Relaxed structures: Fm-3m Au(111) on P42/mmc PtS(101)

10 cells of Au(111) on 3 of PtS(101), with [2-31] along [1-1-1]; the film is strained by +2.2% and −1.9% in the plane and −0.2% along its normal. The learned potential PET-MAD placed the film on the substrate, for up to three pairs of terminations. DFT then relaxed up to 6 Å on each side of the interface, with the rest of the substrate held and the rest of the film rigid, and the same atoms of each slab alone.

The interface (Au50Pt48S48), relaxed in r2SCAN+rVV10:
146
Lattice="3.4764 7.0396 0 -6.9529 7.0396 0 0 0 48" pbc="T T F"
S 0 3.448 6.975
S -3.477 10.487 6.975
S 0 10.487 6.975
Pt -1.739 2.14 7.767
Pt -3.474 5.553 7.783
Pt 0.003 5.553 7.783
Pt -5.215 9.18 7.767
Pt -1.739 9.18 7.767
Pt -3.474 12.593 7.783
S 0.001 0.762 8.431
S -3.476 7.801 8.431
S 0.001 7.801 8.431
S -3.475 5.122 9.986
S 0.002 5.122 9.986
S -3.475 12.161 9.986
Pt 0 0.27 10.705
Pt -1.736 3.781 10.701
Pt 1.74 3.781 10.701
Pt -3.476 7.31 10.705
Pt 0 7.31 10.705
Pt -1.736 10.821 10.701
S 0.002 2.452 11.462
S -3.475 9.491 11.462
S 0.002 9.491 11.462
S -3.476 6.826 12.967
S 0 6.826 12.967
S -3.476 13.865 12.967
Pt 0 1.975 13.723
Pt -5.215 5.495 13.723
Pt -1.738 5.495 13.723
Pt 1.738 5.495 13.723
Pt -3.476 9.015 13.723
Pt 0 9.015 13.723
S -3.476 4.164 14.479
S 0 4.164 14.479
S -3.476 11.204 14.479
S 0 1.503 15.991
S -3.476 8.543 15.991
S 0 8.543 15.991
Pt -3.476 3.692 16.746
Pt 0 3.692 16.746
Pt -5.215 7.212 16.746
Pt -1.738 7.212 16.746
Pt 1.738 7.212 16.746
Pt -3.476 10.732 16.746
S -3.476 5.881 17.502
S 0 5.881 17.502
S -3.476 12.921 17.502
S 0 3.22 19.013
S -3.476 10.259 19.013
S 0 10.259 19.013
Pt -1.738 1.889 19.769
Pt -3.476 5.409 19.769
Pt 0 5.409 19.769
Pt -5.215 8.929 19.769
Pt -1.738 8.929 19.769
Pt -3.476 12.448 19.769
S 0 0.558 20.525
S -3.476 7.598 20.525
S 0 7.598 20.525
S -3.476 4.937 22.036
S 0 4.937 22.036
S -3.476 11.976 22.036
Pt 0 0.086 22.792
Pt -1.738 3.606 22.792
Pt 1.738 3.606 22.792
Pt -3.476 7.126 22.792
Pt 0 7.126 22.792
Pt -1.738 10.646 22.792
S 0 2.275 23.548
S -3.476 9.315 23.548
S 0 9.315 23.548
S -3.467 6.644 25.059
S 0.002 6.642 25.062
S -3.475 13.696 25.061
Pt 0.008 1.818 25.825
Pt -5.212 5.322 25.842
Pt -3.453 8.841 25.815
Pt -0.006 8.836 25.811
Pt -1.733 5.315 25.853
Pt 1.743 5.324 25.856
S -3.477 3.974 26.585
S 0.008 3.988 26.635
S -3.469 11.017 26.586
S 0.019 8.32 28.048
S 0.028 1.317 28.058
S -3.428 8.35 28.061
Pt -1.71 6.947 28.704
Pt -5.174 6.969 28.652
Pt 1.773 6.955 28.655
Pt 0.018 10.469 28.84
Pt 0.012 3.452 28.931
Pt -3.437 10.515 28.86
S -3.472 5.613 29.388
S -3.432 12.694 29.365
S 0.03 5.651 29.483
Au -5.243 10.479 31.239
Au -0.465 1.537 31.335
Au 0.243 9.392 31.339
Au -2.522 10.041 31.396
Au -4.644 7.824 31.499
Au -1.029 4.217 31.591
Au 0.909 6.609 31.631
Au -1.839 7.365 31.564
Au -3.842 5.064 31.682
Au -3.283 12.818 31.715
Au -5.857 9.169 33.822
Au -1.694 2.828 33.898
Au 0.476 4.923 33.872
Au -2.262 5.655 33.882
Au -5.118 6.35 33.918
Au 2.514 7.104 33.885
Au -0.268 7.812 33.889
Au -3.072 8.456 33.871
Au -1.006 10.572 33.877
Au -3.785 11.222 33.887
Au -0.086 3.36 36.214
Au -2.867 4.064 36.214
Au 2 5.472 36.214
Au -0.781 6.176 36.214
Au -3.562 6.879 36.214
Au -6.344 7.583 36.214
Au 1.305 8.287 36.214
Au -1.477 8.991 36.214
Au -4.258 9.695 36.214
Au -2.172 11.807 36.214
Au -0.554 1.73 38.578
Au 1.532 3.842 38.578
Au -1.249 4.546 38.578
Au -4.031 5.25 38.578
Au 0.836 6.658 38.578
Au -1.945 7.362 38.578
Au -4.726 8.066 38.578
Au 0.141 9.473 38.578
Au -2.64 10.177 38.578
Au -3.335 12.993 38.578
Au 1.063 2.205 40.999
Au -1.718 2.909 40.999
Au 0.368 5.021 40.999
Au -2.414 5.725 40.999
Au -5.195 6.429 40.999
Au 2.453 7.133 40.999
Au -0.328 7.837 40.999
Au -3.109 8.541 40.999
Au -1.023 10.653 40.999
Au -3.804 11.357 40.999

The strained slab of Fm-3m Au(111) alone (Au50), relaxed in r2SCAN+rVV10:
50
Lattice="3.4764 7.0396 0 -6.9529 7.0396 0 0 0 23.04" pbc="T T F"
Au -0.465 1.579 6.785
Au 1.621 3.692 6.785
Au -1.16 4.395 6.785
Au -3.94 5.101 6.786
Au 0.926 6.507 6.784
Au -1.855 7.212 6.785
Au -4.636 7.917 6.786
Au 0.23 9.322 6.785
Au -2.55 10.028 6.786
Au -3.245 12.844 6.786
Au -1.642 2.785 9.18
Au 0.444 4.897 9.181
Au -2.337 5.601 9.18
Au -5.119 6.305 9.181
Au 2.529 7.009 9.18
Au -0.251 7.712 9.181
Au -3.033 8.416 9.181
Au -5.814 9.121 9.18
Au -0.947 10.528 9.18
Au -3.728 11.232 9.18
Au -0.046 3.293 11.527
Au -2.827 3.997 11.527
Au 2.04 5.405 11.527
Au -0.741 6.109 11.527
Au -3.522 6.813 11.527
Au -6.303 7.517 11.527
Au 1.345 8.221 11.527
Au -1.436 8.925 11.527
Au -4.218 9.629 11.527
Au -2.132 11.741 11.527
Au -0.514 1.663 13.891
Au 1.572 3.775 13.891
Au -1.209 4.479 13.891
Au -3.99 5.183 13.891
Au 0.877 6.591 13.891
Au -1.905 7.295 13.891
Au -4.686 7.999 13.891
Au 0.181 9.407 13.891
Au -2.6 10.111 13.891
Au -3.295 12.927 13.891
Au -1.678 2.843 16.311
Au 0.408 4.955 16.311
Au -2.373 5.659 16.311
Au -5.155 6.362 16.311
Au 2.494 7.066 16.311
Au -0.288 7.77 16.311
Au -3.069 8.474 16.311
Au -5.85 9.178 16.311
Au -0.983 10.586 16.311
Au -3.764 11.29 16.311
